Relaxed structures: P4/mmm BaNb4O6(001) on C2/m CuAl(11-2)

6 cells of BaNb4O6(001) on 2 of CuAl(11-2), with [100] along [132]; the film is strained by +2.1% and +0.5% in the plane and −0.8% along its normal. The learned potential PET-MAD placed the film on the substrate, for up to three pairs of terminations. DFT then relaxed up to 6 Å on each side of the interface, with the rest of the substrate held and the rest of the film rigid, and the same atoms of each slab alone.

The interface (50 Al, 12 Ba, 50 Cu, 48 Nb and 72 O atoms), relaxed in r2SCAN+rVV10:
232
Lattice="0.0101 8.5358 0 -12.6045 0 0 0 0 40.96" pbc="T T F"
Cu -10.741 1.138 6.805
Cu -4.439 1.138 6.805
Al -11.347 7.365 7.14
Al -5.045 7.365 7.14
Al -8.84 8.29 7.136
Al -2.538 8.29 7.136
Al -10.896 3.488 7.184
Al -4.593 3.488 7.184
Cu -9.396 5.741 7.241
Cu -3.094 5.741 7.241
Cu -8.658 2.247 7.516
Cu -2.356 2.247 7.516
Al -7.312 4.324 7.591
Al -1.01 4.324 7.591
Al -6.521 1.038 7.937
Al -0.219 1.038 7.937
Cu -7.27 6.806 8.079
Cu -0.968 6.806 8.079
Cu -11.564 5.389 8.552
Cu -5.262 5.389 8.552
Cu -9.486 4.082 9.186
Cu -3.184 4.082 9.186
Al -10.244 1.5 9.276
Al -3.941 1.5 9.276
Al -9.501 6.582 9.544
Al -3.199 6.582 9.544
Cu -8.116 0.141 9.682
Cu -1.814 0.141 9.682
Al -7.719 2.647 9.844
Al -1.416 2.647 9.844
Cu -7.295 5.143 10.054
Cu -0.993 5.143 10.054
Al -12.22 7.286 10.103
Al -5.918 7.286 10.103
Al -11.478 3.74 10.507
Al -5.176 3.74 10.507
Cu -12.274 1.224 10.591
Cu -5.972 1.224 10.591
Cu -10.212 8.35 11.137
Cu -3.909 8.35 11.137
Al -8.966 4.455 11.687
Al -2.664 4.455 11.687
Cu -8.173 6.975 11.659
Cu -1.871 6.975 11.659
Al -8.198 0.922 12.076
Al -1.896 0.922 12.076
Cu -6.839 3.048 12.2
Cu -0.537 3.048 12.2
Al -6.409 5.558 12.363
Al -0.107 5.558 12.363
Cu -12.281 8.068 12.526
Cu -5.978 8.068 12.526
Al -10.932 1.658 12.649
Al -4.63 1.658 12.649
Al -10.154 6.661 13.038
Al -3.852 6.661 13.038
Cu -10.937 4.144 13.066
Cu -4.635 4.144 13.066
Cu -8.914 2.797 13.593
Cu -2.565 2.758 13.603
Cu -6.866 1.338 14.12
Cu -0.54 1.371 14.169
Al -1.337 7.298 14.215
Al -7.646 7.257 14.3
Al -6.92 3.834 14.625
Al -0.559 3.881 14.689
Cu -11.802 5.929 14.803
Cu -5.528 5.898 14.789
Al -5.099 8.425 14.89
Cu -11.024 2.475 15.011
Cu -4.599 2.452 15.024
Al -11.462 8.393 14.959
Al -3.213 4.598 15.06
Al -9.648 4.58 15.247
Al -9 0.971 15.288
Al -2.545 1.069 15.462
Cu -3.314 7.037 15.598
Cu -9.611 7.024 15.844
Cu -1.268 5.751 16.343
Cu -7.584 5.561 16.378
Al -6.337 1.75 16.524
Cu -0.816 8.148 16.642
Cu -5.629 4.11 16.727
Al 0 1.915 16.828
Cu -11.891 4.378 16.946
Cu -4.154 0.463 17.145
Al -5.434 6.658 17.177
Cu -10.682 0.309 17.263
Cu -3.526 5.127 17.35
Al -10.148 2.702 17.406
Cu -8.38 1.082 17.572
Cu -9.653 5.143 17.718
Al -11.82 6.761 17.868
Cu -1.992 1.356 17.968
Al -3.99 2.81 17.981
Al -7.687 3.351 18.084
Al -1.497 4.003 18.116
Al -2.718 7.226 18.123
Al -8.244 7.264 18.079
Cu -6.206 0.103 18.223
O -12.053 7.036 19.778
Nb -12.04 0.761 19.91
O -3.899 2.876 19.922
O -1.546 4.741 19.86
O -3.436 7.14 19.901
Nb -3.753 0.736 20.02
O -1.613 0.804 19.959
O -12.008 2.798 20.01
O -7.785 2.937 19.983
Nb -11.941 4.839 19.98
Nb -3.78 5.011 20.008
O -5.799 5.114 20.041
O -8.026 7.188 19.982
O -5.845 0.696 20.08
O -9.998 0.768 20.088
Nb -7.964 0.807 20.144
O -9.917 4.968 20.059
Nb -7.861 5.089 20.127
Nb -12.09 7.111 21.933
Nb -1.573 0.73 22.006
Nb -3.699 2.867 22.04
O -1.591 2.851 22.024
Nb -1.555 4.973 21.965
Nb -3.665 7.137 22.029
O -1.564 7.11 21.97
Nb -10.04 0.728 22.118
Nb -5.793 0.746 22.123
Nb -12.084 2.853 22.082
O -9.987 2.869 22.119
Nb -7.893 2.9 22.101
O -5.79 2.886 22.11
Nb -10.012 5.002 22.11
Nb -5.769 5.022 22.106
O -10.002 7.134 22.077
Nb -7.896 7.153 22.099
O -5.775 7.154 22.084
Nb -3.671 0.733 24.047
Nb -3.665 5.004 24.047
Nb -12.112 0.711 24.06
Nb -7.896 0.741 24.076
O -1.586 0.727 24.131
O -3.672 2.869 24.134
Nb -12.106 5.006 24.051
Nb -7.882 5.017 24.078
O -1.584 4.991 24.09
O -12.117 7.125 24.074
O -3.635 7.133 24.123
O -10.003 0.728 24.21
O -5.782 0.725 24.205
O -12.112 2.864 24.174
O -7.886 2.88 24.184
O -9.996 5.016 24.196
O -5.773 5.026 24.196
O -7.898 7.142 24.18
O -12.091 0.734 26.123
O -7.889 0.734 26.123
O -3.688 0.734 26.123
Ba -9.988 2.868 26.122
Ba -5.786 2.868 26.122
Ba -1.585 2.868 26.122
O -12.085 5.002 26.123
O -7.884 5.002 26.123
O -3.683 5.002 26.123
Ba -9.983 7.136 26.122
Ba -5.781 7.136 26.122
Ba -1.58 7.136 26.122
O -9.991 0.733 28.083
O -5.789 0.733 28.083
O -1.588 0.733 28.083
O -12.087 2.868 28.088
O -7.886 2.868 28.088
O -3.684 2.868 28.088
O -9.986 5.001 28.083
O -5.784 5.001 28.083
O -1.583 5.001 28.083
O -12.082 7.136 28.088
O -7.881 7.136 28.088
O -3.679 7.136 28.088
Nb -12.091 0.734 28.186
Nb -7.89 0.734 28.186
Nb -3.688 0.734 28.186
Nb -12.086 5.002 28.186
Nb -7.885 5.002 28.186
Nb -3.683 5.002 28.186
Nb -9.987 0.734 30.182
Nb -5.786 0.734 30.182
Nb -1.584 0.734 30.182
Nb -12.087 2.864 30.18
O -9.989 2.866 30.205
Nb -7.886 2.864 30.18
O -5.788 2.866 30.205
Nb -3.684 2.864 30.18
O -1.586 2.866 30.205
Nb -9.982 5.002 30.182
Nb -5.781 5.002 30.182
Nb -1.579 5.002 30.182
Nb -12.082 7.132 30.18
O -9.984 7.134 30.205
Nb -7.881 7.132 30.18
O -5.783 7.134 30.205
Nb -3.679 7.132 30.18
O -1.581 7.134 30.205
Nb -12.091 0.735 32.202
Nb -7.889 0.735 32.202
Nb -3.688 0.735 32.202
Nb -12.086 5.003 32.202
Nb -7.884 5.003 32.202
Nb -3.683 5.003 32.202
O -9.992 0.734 32.305
O -5.79 0.734 32.305
O -1.589 0.734 32.305
O -12.088 2.868 32.303
O -7.887 2.868 32.303
O -3.685 2.868 32.303
O -9.987 5.002 32.305
O -5.785 5.002 32.305
O -1.584 5.002 32.305
O -12.083 7.136 32.303
O -7.882 7.136 32.303
O -3.68 7.136 32.303
Ba -9.987 2.869 34.094
Ba -5.785 2.869 34.094
Ba -1.584 2.869 34.094
Ba -9.982 7.137 34.094
Ba -5.78 7.137 34.094
Ba -1.579 7.137 34.094
O -12.098 0.737 34.222
O -7.897 0.737 34.222
O -3.695 0.737 34.222
O -12.093 5.005 34.222
O -7.892 5.005 34.222
O -3.69 5.005 34.222

The strained slab of P4/mmm BaNb4O6(001) alone (12 Ba, 48 Nb and 72 O atoms), relaxed in r2SCAN+rVV10:
132
Lattice="0.0101 8.5358 0 -12.6045 0 0 0 0 28" pbc="T T F"
O -9.967 0.733 6.889
O -5.765 0.733 6.889
O -1.563 0.733 6.89
O -12.065 2.864 6.902
O -7.863 2.864 6.902
O -3.662 2.864 6.902
O -9.961 5.001 6.89
O -5.76 5.001 6.889
O -1.559 5.001 6.89
O -12.059 7.132 6.902
O -7.858 7.132 6.902
O -3.657 7.132 6.902
Nb -12.066 0.732 7.003
Nb -7.865 0.732 7.003
Nb -3.663 0.732 7.002
Nb -12.061 5 7.002
Nb -7.859 5 7.003
Nb -3.659 5 7.003
Nb -9.967 0.731 8.938
Nb -5.766 0.731 8.938
Nb -1.564 0.731 8.938
Nb -12.064 2.869 8.937
Nb -7.863 2.868 8.937
Nb -3.662 2.867 8.937
Nb -9.962 4.998 8.938
Nb -5.761 4.999 8.938
Nb -1.559 4.999 8.938
Nb -12.059 7.135 8.937
Nb -7.858 7.136 8.936
Nb -3.656 7.137 8.937
O -9.964 2.865 9.001
O -5.762 2.865 9.001
O -1.561 2.866 9.001
O -9.959 7.133 9.001
O -5.758 7.133 9.001
O -1.556 7.133 9.001
Nb -12.067 0.732 10.974
Nb -7.866 0.732 10.974
Nb -3.664 0.731 10.974
Nb -12.062 4.999 10.973
Nb -7.861 4.999 10.974
Nb -3.659 5 10.974
O -9.966 0.732 11.067
O -5.765 0.732 11.067
O -1.563 0.732 11.067
O -12.065 2.866 11.069
O -7.863 2.865 11.069
O -3.662 2.865 11.069
O -9.961 5 11.067
O -5.76 5 11.067
O -1.558 5 11.067
O -12.06 7.133 11.069
O -7.858 7.133 11.069
O -3.657 7.133 11.069
O -12.067 0.732 13.021
O -7.865 0.732 13.021
O -3.664 0.732 13.021
Ba -9.964 2.866 13.02
Ba -5.763 2.866 13.02
Ba -1.561 2.866 13.02
O -12.062 5 13.021
O -7.861 5 13.021
O -3.659 5 13.021
Ba -9.959 7.134 13.02
Ba -5.758 7.134 13.02
Ba -1.556 7.134 13.02
O -9.967 0.731 14.981
O -5.766 0.731 14.981
O -1.564 0.731 14.981
O -12.064 2.866 14.986
O -7.862 2.866 14.986
O -3.661 2.866 14.986
O -9.962 4.999 14.981
O -5.761 4.999 14.981
O -1.559 4.999 14.981
O -12.059 7.134 14.986
O -7.857 7.134 14.986
O -3.656 7.134 14.986
Nb -12.068 0.732 15.084
Nb -7.866 0.732 15.084
Nb -3.665 0.732 15.084
Nb -12.063 5 15.084
Nb -7.861 5 15.084
Nb -3.66 5 15.084
Nb -9.964 0.732 17.08
Nb -5.762 0.732 17.08
Nb -1.561 0.732 17.08
Nb -12.064 2.862 17.078
O -9.966 2.864 17.103
Nb -7.862 2.862 17.078
O -5.764 2.864 17.103
Nb -3.661 2.862 17.078
O -1.563 2.864 17.103
Nb -9.959 5 17.08
Nb -5.757 5 17.08
Nb -1.556 5 17.08
Nb -12.059 7.13 17.078
O -9.961 7.132 17.103
Nb -7.857 7.13 17.078
O -5.759 7.132 17.103
Nb -3.656 7.13 17.078
O -1.558 7.132 17.103
Nb -12.067 0.733 19.1
Nb -7.866 0.733 19.1
Nb -3.664 0.733 19.1
Nb -12.062 5.001 19.1
Nb -7.861 5.001 19.1
Nb -3.659 5.001 19.1
O -9.968 0.732 19.203
O -5.767 0.732 19.203
O -1.565 0.732 19.203
O -12.065 2.866 19.201
O -7.863 2.866 19.201
O -3.662 2.866 19.201
O -9.963 5 19.203
O -5.761 5 19.203
O -1.56 5 19.203
O -12.06 7.133 19.201
O -7.858 7.133 19.201
O -3.657 7.133 19.201
Ba -9.963 2.867 20.992
Ba -5.762 2.867 20.992
Ba -1.56 2.867 20.992
Ba -9.958 7.135 20.992
Ba -5.756 7.135 20.992
Ba -1.555 7.135 20.992
O -12.075 0.735 21.12
O -7.873 0.735 21.12
O -3.672 0.735 21.12
O -12.07 5.003 21.12
O -7.868 5.003 21.12
O -3.667 5.003 21.12

The interface (50 Al, 12 Ba, 50 Cu, 48 Nb and 72 O atoms), relaxed in r2SCAN+rVV10:
232
Lattice="0.0101 8.5358 0 -12.6045 0 0 0 0 40.96" pbc="T T F"
Cu -6.445 2.553 6.667
Cu -0.143 2.553 6.667
Cu -10.775 1.187 7.052
Cu -4.473 1.187 7.052
Al -10.684 3.657 7.207
Al -4.382 3.657 7.207
Al -11.356 7.318 7.354
Al -5.054 7.318 7.354
Al -8.885 8.312 7.412
Al -2.582 8.312 7.412
Cu -9.426 5.827 7.496
Cu -3.124 5.827 7.496
Cu -8.611 2.217 7.761
Cu -2.309 2.217 7.761
Al -7.396 4.437 7.769
Al -1.094 4.437 7.769
Al -6.503 0.803 8.319
Al -0.201 0.803 8.319
Cu -7.279 6.84 8.347
Cu -0.977 6.84 8.347
Cu -11.571 5.375 8.832
Cu -5.268 5.375 8.832
Cu -9.499 4.062 9.413
Cu -3.197 4.062 9.413
Al -10.249 1.536 9.502
Al -3.946 1.536 9.502
Al -9.521 6.561 9.829
Al -3.219 6.561 9.829
Cu -8.156 0.136 9.977
Cu -1.854 0.136 9.977
Al -7.698 2.659 10.072
Al -1.395 2.659 10.072
Cu -7.303 5.136 10.289
Cu -1.001 5.136 10.289
Al -12.227 7.273 10.38
Al -5.925 7.273 10.38
Al -11.468 3.747 10.781
Al -5.166 3.747 10.781
Cu -12.271 1.229 10.852
Cu -5.969 1.229 10.852
Cu -10.216 8.36 11.395
Cu -3.914 8.36 11.395
Al -8.966 4.455 11.947
Al -2.664 4.455 11.947
Cu -8.183 6.973 11.919
Cu -1.881 6.973 11.919
Al -8.198 0.922 12.336
Al -1.896 0.922 12.336
Cu -6.839 3.048 12.459
Cu -0.537 3.048 12.459
Al -6.409 5.558 12.622
Al -0.107 5.558 12.622
Cu -12.281 8.068 12.785
Cu -5.978 8.068 12.785
Al -10.932 1.658 12.909
Al -4.63 1.658 12.909
Cu -4.652 4.119 13.327
Cu -10.94 4.161 13.327
Al -3.881 6.636 13.284
Al -10.132 6.705 13.393
Cu -2.575 2.749 13.869
Cu -8.908 2.807 13.861
Cu -0.541 1.376 14.395
Al -1.36 7.319 14.448
Cu -6.879 1.326 14.465
Al -7.616 7.248 14.591
Al -6.91 3.799 14.933
Al -0.579 3.882 14.939
Cu -11.839 5.94 15.018
Cu -5.514 5.873 15.056
Al -5.076 8.437 15.137
Cu -4.61 2.398 15.324
Cu -11.039 2.498 15.258
Al -3.224 4.574 15.305
Al -11.555 8.367 15.263
Al -9.058 0.928 15.469
Al -9.631 4.588 15.502
Al -2.461 1 15.759
Cu -3.326 7.016 15.807
Cu -9.648 7 16.087
Cu -1.253 5.856 16.568
Cu -7.531 5.586 16.7
Al -6.221 1.532 17.03
Al 0.002 1.783 16.994
Cu -5.599 4.089 16.985
Cu -11.881 4.434 17.122
Cu -10.633 0.343 17.449
Cu -4.115 0.429 17.41
Al -5.424 6.796 17.413
Cu -3.516 5.164 17.556
Cu -8.408 1.175 17.735
Al -10.208 2.756 17.654
Cu -9.664 5.204 17.954
Al -12.001 6.944 17.964
Cu -1.918 1.312 18.183
Al -3.907 2.821 18.165
Al -7.674 3.385 18.201
Al -8.108 7.408 18.183
Al -1.434 4.045 18.274
Al -2.596 7.258 18.283
O -12.003 7.127 19.907
Nb -11.904 0.845 20.028
O -1.442 4.8 20.01
O -1.498 0.874 20.117
O -11.879 2.885 20.131
O -3.768 2.933 20.09
O -7.682 3.035 20.105
Nb -11.844 4.932 20.093
O -9.801 5.09 20.142
O -3.319 7.186 20.066
O -7.842 7.286 20.062
O -9.846 0.83 20.202
O -5.712 0.778 20.185
Nb -3.67 0.778 20.184
Nb -7.759 0.893 20.227
Nb -3.657 5.061 20.186
Nb -7.712 5.185 20.225
O -5.67 5.183 20.186
Nb -1.425 5.047 22.115
Nb -11.967 7.192 22.06
O -1.441 7.185 22.118
Nb -9.899 0.815 22.216
Nb -5.681 0.822 22.238
Nb -1.448 0.804 22.152
Nb -11.955 2.932 22.206
Nb -3.574 2.936 22.192
O -1.463 2.924 22.17
O -9.86 2.955 22.224
Nb -7.77 2.975 22.215
O -5.67 2.963 22.249
Nb -9.886 5.089 22.204
Nb -5.655 5.095 22.248
O -9.874 7.218 22.177
Nb -7.771 7.234 22.204
O -5.656 7.228 22.223
Nb -3.546 7.206 22.181
Nb -11.978 0.788 24.182
Nb -7.773 0.82 24.199
Nb -3.549 0.806 24.182
Nb -11.974 5.086 24.173
Nb -7.763 5.097 24.2
Nb -3.543 5.078 24.182
O -1.455 5.065 24.232
O -11.981 7.204 24.2
O -9.874 0.802 24.322
O -5.661 0.804 24.329
O -1.459 0.804 24.272
O -11.973 2.942 24.297
O -3.552 2.943 24.281
O -7.77 2.959 24.303
O -9.869 5.096 24.298
O -5.653 5.102 24.334
O -7.777 7.22 24.29
O -3.515 7.208 24.27
O -11.965 0.812 26.25
O -7.764 0.812 26.25
O -3.562 0.812 26.25
Ba -9.863 2.946 26.249
Ba -5.661 2.946 26.249
Ba -1.46 2.946 26.249
O -11.96 5.08 26.25
O -7.759 5.08 26.25
O -3.557 5.08 26.25
Ba -9.857 7.213 26.249
Ba -5.656 7.213 26.249
Ba -1.454 7.213 26.249
O -9.865 0.81 28.209
O -5.664 0.81 28.209
O -1.462 0.81 28.209
O -11.962 2.946 28.214
O -7.761 2.946 28.214
O -3.559 2.946 28.214
O -9.86 5.078 28.209
O -5.659 5.078 28.209
O -1.457 5.078 28.209
O -11.957 7.214 28.214
O -7.756 7.214 28.214
O -3.554 7.214 28.214
Nb -11.966 0.812 28.312
Nb -7.764 0.812 28.312
Nb -3.563 0.812 28.312
Nb -11.961 5.08 28.312
Nb -7.759 5.08 28.312
Nb -3.558 5.08 28.312
Nb -9.862 0.811 30.308
Nb -5.66 0.811 30.308
Nb -1.459 0.811 30.308
Nb -11.962 2.942 30.307
O -9.864 2.943 30.331
Nb -7.761 2.942 30.307
O -5.662 2.943 30.331
Nb -3.559 2.942 30.307
O -1.461 2.943 30.331
Nb -9.857 5.079 30.308
Nb -5.655 5.079 30.308
Nb -1.454 5.079 30.308
Nb -11.957 7.209 30.307
O -9.859 7.211 30.331
Nb -7.756 7.209 30.307
O -5.657 7.211 30.331
Nb -3.554 7.209 30.307
O -1.456 7.211 30.331
Nb -11.966 0.813 32.329
Nb -7.764 0.813 32.329
Nb -3.563 0.813 32.329
Nb -11.961 5.081 32.329
Nb -7.759 5.081 32.329
Nb -3.557 5.081 32.329
O -9.866 0.812 32.432
O -5.665 0.812 32.432
O -1.463 0.812 32.432
O -11.963 2.945 32.43
O -7.761 2.945 32.43
O -3.56 2.945 32.43
O -9.861 5.08 32.432
O -5.66 5.08 32.432
O -1.458 5.08 32.432
O -11.958 7.213 32.43
O -7.756 7.213 32.43
O -3.555 7.213 32.43
Ba -9.861 2.947 34.221
Ba -5.66 2.947 34.221
Ba -1.458 2.947 34.221
Ba -9.856 7.215 34.221
Ba -5.655 7.215 34.221
Ba -1.453 7.215 34.221
O -11.973 0.815 34.349
O -7.771 0.815 34.349
O -3.57 0.815 34.349
O -11.968 5.082 34.349
O -7.766 5.082 34.349
O -3.565 5.082 34.349

The interface (50 Al, 12 Ba, 50 Cu, 48 Nb and 72 O atoms), relaxed in r2SCAN+rVV10:
232
Lattice="0.0101 8.5358 0 -12.6045 0 0 0 0 40.96" pbc="T T F"
Cu -10.741 1.138 6.566
Cu -4.439 1.138 6.566
Al -10.896 3.488 6.945
Al -4.593 3.488 6.945
Al -11.347 7.365 6.901
Al -5.045 7.365 6.901
Al -8.84 8.29 6.898
Al -2.538 8.29 6.898
Cu -9.396 5.741 7.003
Cu -3.094 5.741 7.003
Cu -8.658 2.247 7.277
Cu -2.356 2.247 7.277
Al -7.312 4.324 7.353
Al -1.01 4.324 7.353
Al -6.521 1.038 7.698
Al -0.219 1.038 7.698
Cu -7.27 6.806 7.841
Cu -0.968 6.806 7.841
Cu -11.564 5.389 8.313
Cu -5.262 5.389 8.313
Cu -9.486 4.082 8.948
Cu -3.184 4.082 8.948
Al -10.244 1.5 9.037
Al -3.941 1.5 9.037
Al -9.501 6.582 9.306
Al -3.199 6.582 9.306
Cu -8.116 0.141 9.443
Cu -1.814 0.141 9.443
Al -7.719 2.647 9.605
Al -1.416 2.647 9.605
Cu -7.295 5.143 9.815
Cu -0.993 5.143 9.815
Al -12.22 7.286 9.864
Al -5.918 7.286 9.864
Al -11.478 3.74 10.268
Al -5.176 3.74 10.268
Cu -12.274 1.224 10.352
Cu -5.972 1.224 10.352
Cu -10.212 8.35 10.898
Cu -3.909 8.35 10.898
Al -8.966 4.455 11.448
Al -2.664 4.455 11.448
Cu -8.173 6.975 11.42
Cu -1.871 6.975 11.42
Al -8.198 0.922 11.838
Al -1.896 0.922 11.838
Cu -6.839 3.048 11.961
Cu -0.537 3.048 11.961
Al -6.409 5.558 12.124
Al -0.107 5.558 12.124
Cu -12.281 8.068 12.287
Cu -5.978 8.068 12.287
Al -10.932 1.658 12.41
Al -4.63 1.658 12.41
Cu -10.937 4.144 12.827
Cu -4.635 4.144 12.827
Al -10.154 6.661 12.8
Al -3.852 6.661 12.8
Cu -2.615 2.763 13.348
Cu -8.896 2.78 13.364
Cu -0.572 1.329 13.934
Cu -6.909 1.375 13.956
Al -7.638 7.284 14.003
Al -1.336 7.347 13.971
Al -0.637 3.835 14.367
Al -6.909 3.874 14.485
Cu -11.846 5.936 14.466
Cu -5.524 5.909 14.543
Al -11.41 8.417 14.681
Al -5.161 8.464 14.693
Cu -4.737 2.446 14.818
Cu -11.05 2.453 14.764
Al -9.575 4.584 14.926
Al -3.35 4.513 14.966
Al -8.985 1.03 15.179
Al -2.645 1.009 15.157
Cu -3.337 7.01 15.235
Cu -9.572 7.04 15.433
Cu -1.285 5.745 15.972
Cu -7.534 5.717 16.299
Cu -11.916 4.241 16.413
Cu -7.086 8.241 16.386
Al -0.047 1.561 16.564
Al -6.372 2.026 16.676
Cu -5.557 4.288 16.665
Al -11.725 6.644 16.899
Cu -4.381 0.638 16.96
Al -5.26 6.781 16.964
Cu -10.601 0.255 17.096
Al -10.249 2.769 17.14
Al -1.559 3.676 17.244
Cu -9.723 5.237 17.277
Cu -3.389 5.296 17.286
Al -2.416 7.556 17.445
Cu -2.211 1.413 17.53
Cu -8.474 1.287 17.585
Al -4.02 3.057 18.24
Al -8.019 3.658 18.217
Al -8.585 7.367 18.177
Cu -0.236 8.23 18.309
O -4.191 3.208 20.033
O -8.058 3.547 20.007
O -8.338 7.436 19.967
Ba -6.146 1.079 20.176
Ba -6.07 5.528 20.232
O -12.53 7.726 20.209
Ba -10.534 1.232 20.323
O -12.506 3.411 20.28
Ba -10.528 5.444 20.3
Ba -1.949 5.553 20.306
O -4.135 7.619 20.295
Ba -2.029 1.219 20.451
O -8.303 1.215 22.067
O -10.384 3.363 22.115
O -6.193 3.352 22.119
O -2.023 3.372 22.142
O -8.301 5.485 22.122
O -4.101 5.465 22.129
O -10.408 7.62 22.118
O -6.222 7.605 22.124
O -12.517 1.241 22.166
O -4.135 1.211 22.156
Nb -4.123 3.333 22.238
Nb -12.517 3.376 22.226
Nb -8.263 3.372 22.188
O -12.52 5.514 22.155
Nb -8.315 7.596 22.198
Nb -4.112 7.608 22.234
O -2.009 7.616 22.166
Nb -12.511 7.642 22.251
O -10.406 1.224 24.22
Nb -8.311 1.22 24.201
O -6.218 1.217 24.231
Nb -4.115 1.231 24.25
O -2.012 1.223 24.236
Nb -6.218 3.35 24.223
Nb -10.392 3.358 24.231
Nb -2.023 3.357 24.248
O -10.405 5.491 24.227
Nb -8.305 5.486 24.22
O -6.208 5.484 24.232
Nb -4.11 5.476 24.244
O -2.007 5.489 24.244
Nb -10.39 7.625 24.23
Nb -6.224 7.62 24.237
Nb -12.51 1.219 24.259
Nb -12.507 5.492 24.256
Nb -1.998 7.623 24.264
Nb -12.511 3.356 26.238
Nb -8.309 3.356 26.238
Nb -4.108 3.356 26.238
Nb -12.506 7.623 26.238
Nb -8.304 7.623 26.238
Nb -4.103 7.623 26.238
O -12.517 1.222 26.335
O -8.316 1.222 26.335
O -4.114 1.222 26.335
O -10.409 3.354 26.34
O -6.208 3.354 26.34
O -2.006 3.354 26.34
O -12.512 5.49 26.335
O -8.311 5.49 26.335
O -4.109 5.49 26.335
O -10.404 7.622 26.34
O -6.202 7.622 26.34
O -2.001 7.622 26.34
Ba -10.413 1.221 28.3
Ba -6.212 1.221 28.3
Ba -2.01 1.221 28.3
O -12.511 3.356 28.301
O -8.309 3.356 28.301
O -4.108 3.356 28.301
Ba -10.408 5.489 28.3
Ba -6.207 5.489 28.3
Ba -2.005 5.489 28.3
O -12.506 7.623 28.301
O -8.304 7.623 28.301
O -4.103 7.623 28.301
O -12.514 1.22 30.247
O -8.312 1.22 30.247
O -4.111 1.22 30.247
O -10.411 3.35 30.248
O -6.21 3.35 30.248
O -2.008 3.35 30.248
O -12.508 5.488 30.247
O -8.307 5.488 30.247
O -4.106 5.488 30.247
O -10.406 7.617 30.248
O -6.205 7.617 30.248
O -2.003 7.617 30.248
Nb -12.51 3.355 30.334
Nb -8.309 3.355 30.334
Nb -4.107 3.355 30.334
Nb -12.505 7.623 30.334
Nb -8.304 7.623 30.334
Nb -4.102 7.623 30.334
O -10.412 1.218 32.305
O -6.211 1.218 32.305
O -2.009 1.218 32.305
O -10.407 5.486 32.305
O -6.206 5.486 32.305
O -2.004 5.486 32.305
Nb -12.511 1.209 32.396
Nb -8.309 1.209 32.396
Nb -4.108 1.209 32.396
Nb -10.412 3.353 32.393
Nb -6.21 3.353 32.393
Nb -2.009 3.353 32.393
Nb -12.506 5.476 32.396
Nb -8.304 5.476 32.396
Nb -4.103 5.476 32.396
Nb -10.407 7.621 32.393
Nb -6.205 7.621 32.393
Nb -2.004 7.621 32.393
Nb -12.505 3.362 34.313
Nb -8.304 3.362 34.313
Nb -4.102 3.362 34.313
Nb -12.5 7.63 34.313
Nb -8.299 7.63 34.313
Nb -4.097 7.63 34.313
O -12.516 1.218 34.434
O -8.315 1.218 34.434
O -4.113 1.218 34.434
O -10.412 3.353 34.442
O -6.211 3.353 34.442
O -2.009 3.353 34.442
O -12.511 5.486 34.434
O -8.31 5.486 34.434
O -4.108 5.486 34.434
O -10.407 7.621 34.442
O -6.206 7.621 34.442
O -2.004 7.621 34.442
